Relaxed surfaces of CuAgSe2 (P21/c)

Miller indices refer to the conventional cell with roughly a = 5.8 Å, b = 7.5 Å, c = 7.8 Å, beta = 90.5°. A slab's termination, or an adsorbate's site, needn't be the most stable one. Unless it was free, the lattice is the bulk crystal's, which may come from another functional.

A (102) slab (16 Ag, 16 Cu and 32 Se atoms), relaxed in r2SCAN:
64
Lattice="7.3159 0 0 0 13.8738 0 0 0 26.0355" pbc="T T F"
Se 0.272 3.329 6.923
Se 3.386 10.266 6.923
Ag 2.241 4.638 7.754
Ag 1.416 11.575 7.754
Se 3.216 0.631 7.929
Cu 0.959 1.299 7.897
Se 0.442 7.568 7.929
Cu 2.699 8.236 7.897
Ag 6.363 5.245 8.208
Ag 4.611 12.182 8.208
Se 3.98 6.365 8.587
Se 6.994 13.302 8.587
Se 4.178 2.722 8.676
Se 6.796 9.659 8.676
Cu 6.509 2.623 8.981
Cu 4.465 9.56 8.981
Ag 0.509 6.543 10.325
Ag 3.149 13.48 10.325
Cu 2.78 3.306 10.529
Cu 0.878 10.243 10.529
Se 3.13 5.74 10.793
Se 0.528 12.677 10.793
Se 0.51 2.746 11.03
Se 3.148 9.682 11.03
Se 6.714 4.749 11.894
Se 4.26 11.686 11.894
Se 4.103 1.721 11.959
Se 6.871 8.658 11.959
Ag 6.445 0.588 12.16
Ag 4.529 7.525 12.16
Cu 4.438 4.147 12.308
Cu 6.536 11.084 12.308
Cu 0.78 5.419 13.727
Cu 2.878 12.356 13.727
Ag 0.871 2.042 13.875
Ag 2.787 8.979 13.875
Se 3.213 0.908 14.077
Se 3.056 4.817 14.141
Se 0.445 7.845 14.077
Se 0.602 11.754 14.141
Se 4.168 6.821 15.006
Se 6.806 13.758 15.006
Se 6.788 3.826 15.242
Se 4.186 10.763 15.242
Cu 6.438 6.261 15.506
Cu 4.536 13.198 15.506
Ag 4.167 3.024 15.711
Ag 6.807 9.961 15.711
Cu 0.807 0.006 17.055
Cu 2.851 6.943 17.055
Se 0.322 3.201 17.449
Se 0.52 6.844 17.36
Se 3.336 10.138 17.449
Se 3.138 13.781 17.36
Ag 2.705 4.321 17.828
Ag 0.953 11.258 17.828
Cu 6.357 1.331 18.138
Se 4.1 1.998 18.106
Cu 4.617 8.267 18.138
Se 6.874 8.935 18.106
Ag 5.899 4.928 18.282
Ag 5.074 11.865 18.282
Se 3.93 6.238 19.112
Se 7.044 13.175 19.112

A (021) slab (16 Ag, 16 Cu and 32 Se atoms), relaxed in r2SCAN:
64
Lattice="5.8366 0 0 -0.1753 16.9278 0 0 0 26.9845" pbc="T T F"
Se 0.127 3.502 7.089
Se 2.258 11.541 7.639
Ag 5.409 11.388 7.923
Ag 2.015 2.152 7.964
Cu 1.558 4.949 8.125
Se 0.704 7.37 8.27
Cu 1.876 9.41 8.277
Se 2.274 15.39 8.402
Se 4.412 8.887 8.517
Se 3.748 0.479 8.699
Ag 0.026 16.277 9.268
Ag 5.425 2.987 9.496
Se 3.397 5.435 9.492
Se 4.797 13.571 9.471
Cu 2.733 7.673 9.824
Cu 3.004 11.843 9.87
Ag 0.228 5.794 10.419
Ag -0.074 10.143 10.455
Cu 2.642 14.371 10.516
Cu 2.929 1.817 10.572
Se 0.782 12.824 10.922
Se 2.312 4.098 11.245
Se 1.095 0.429 11.599
Se 2.008 8.847 11.785
Se 5.115 2.076 11.927
Se 3.375 10.866 12.079
Se 3.506 15.224 12.579
Se 4.953 6.617 12.703
Cu 3.301 0.692 12.889
Ag 5.317 9.238 13.131
Cu 3.199 5.045 13.249
Ag 5.556 13.394 13.184
Cu 2.638 7.602 13.736
Ag 0.105 16.181 13.801
Ag 0.519 3.409 13.853
Cu 2.536 11.956 14.096
Se 0.883 6.03 14.281
Se 2.155 14.351 14.406
Se 2.461 1.781 14.906
Se 0.721 10.571 15.058
Se 3.828 3.8 15.2
Se 4.742 12.218 15.386
Se 3.525 8.55 15.74
Se 4.88 16.751 16.063
Cu 2.908 10.83 16.412
Ag 0.074 2.504 16.53
Cu 3.019 15.204 16.468
Ag 5.609 6.853 16.566
Cu 2.833 0.804 17.115
Cu 3.103 4.975 17.161
Se 2.44 7.213 17.492
Ag 0.412 9.66 17.489
Se 0.864 16.004 17.513
Ag 5.636 13.299 17.717
Se 2.089 12.168 18.285
Se 1.425 3.761 18.467
Se 3.387 14.185 18.582
Cu 3.96 3.237 18.707
Se 5.133 5.277 18.715
Cu 4.278 7.698 18.859
Ag 3.822 10.495 19.021
Ag 0.428 1.259 19.061
Se 3.579 1.107 19.346
Se 5.71 9.145 19.896

A (021) slab (16 Ag, 16 Cu and 32 Se atoms), relaxed in r2SCAN:
64
Lattice="5.8366 0 0 -0.1753 16.9278 0 0 0 26.9845" pbc="T T F"
Se 0.084 3.514 7.092
Se 2.248 11.546 7.636
Ag 1.951 2.131 7.946
Ag 5.418 11.397 7.945
Cu 1.526 4.955 8.123
Se 0.7 7.373 8.279
Cu 1.886 9.404 8.257
Se 2.271 15.401 8.408
Se 4.408 8.895 8.53
Se 3.723 0.507 8.683
Ag 0.036 16.382 9.171
Ag 5.4 2.994 9.504
Se 3.372 5.433 9.485
Se 4.813 13.59 9.471
Cu 2.738 7.677 9.828
Cu 3.042 11.857 9.85
Ag 0.205 5.792 10.425
Ag -0.036 10.156 10.451
Cu 2.67 14.371 10.514
Cu 2.907 1.819 10.574
Se 0.788 12.855 10.928
Se 2.295 4.1 11.243
Se 1.072 0.432 11.584
Se 2.022 8.849 11.792
Se 5.1 2.076 11.931
Se 3.389 10.87 12.066
Se 3.507 15.235 12.585
Se 4.95 6.624 12.709
Cu 3.278 0.695 12.89
Ag 5.329 9.252 13.116
Cu 3.197 5.047 13.24
Ag 5.55 13.392 13.192
Cu 2.64 7.601 13.745
Ag 0.111 16.183 13.793
Ag 0.507 3.395 13.868
Cu 2.559 11.953 14.094
Se 0.887 6.023 14.276
Se 2.155 14.34 14.4
Se 2.447 1.778 14.919
Se 0.737 10.572 15.053
Se 3.814 3.799 15.192
Se 4.764 12.216 15.401
Se 3.542 8.547 15.741
Se 4.874 16.72 16.056
Cu 2.929 10.828 16.41
Ag 0.036 2.492 16.534
Cu 2.992 15.204 16.47
Ag 5.631 6.855 16.559
Cu 2.795 0.79 17.135
Cu 3.098 4.97 17.156
Se 2.464 7.214 17.5
Ag 0.436 9.653 17.481
Se 0.848 15.985 17.514
Ag 5.625 13.193 17.813
Se 2.113 12.14 18.302
Se 1.428 3.752 18.455
Se 3.39 14.174 18.577
Cu 3.951 3.243 18.727
Se 5.137 5.274 18.705
Cu 4.311 7.692 18.861
Ag 0.418 1.251 19.04
Ag 3.886 10.516 19.038
Se 3.588 1.101 19.348
Se -0.084 9.133 19.892
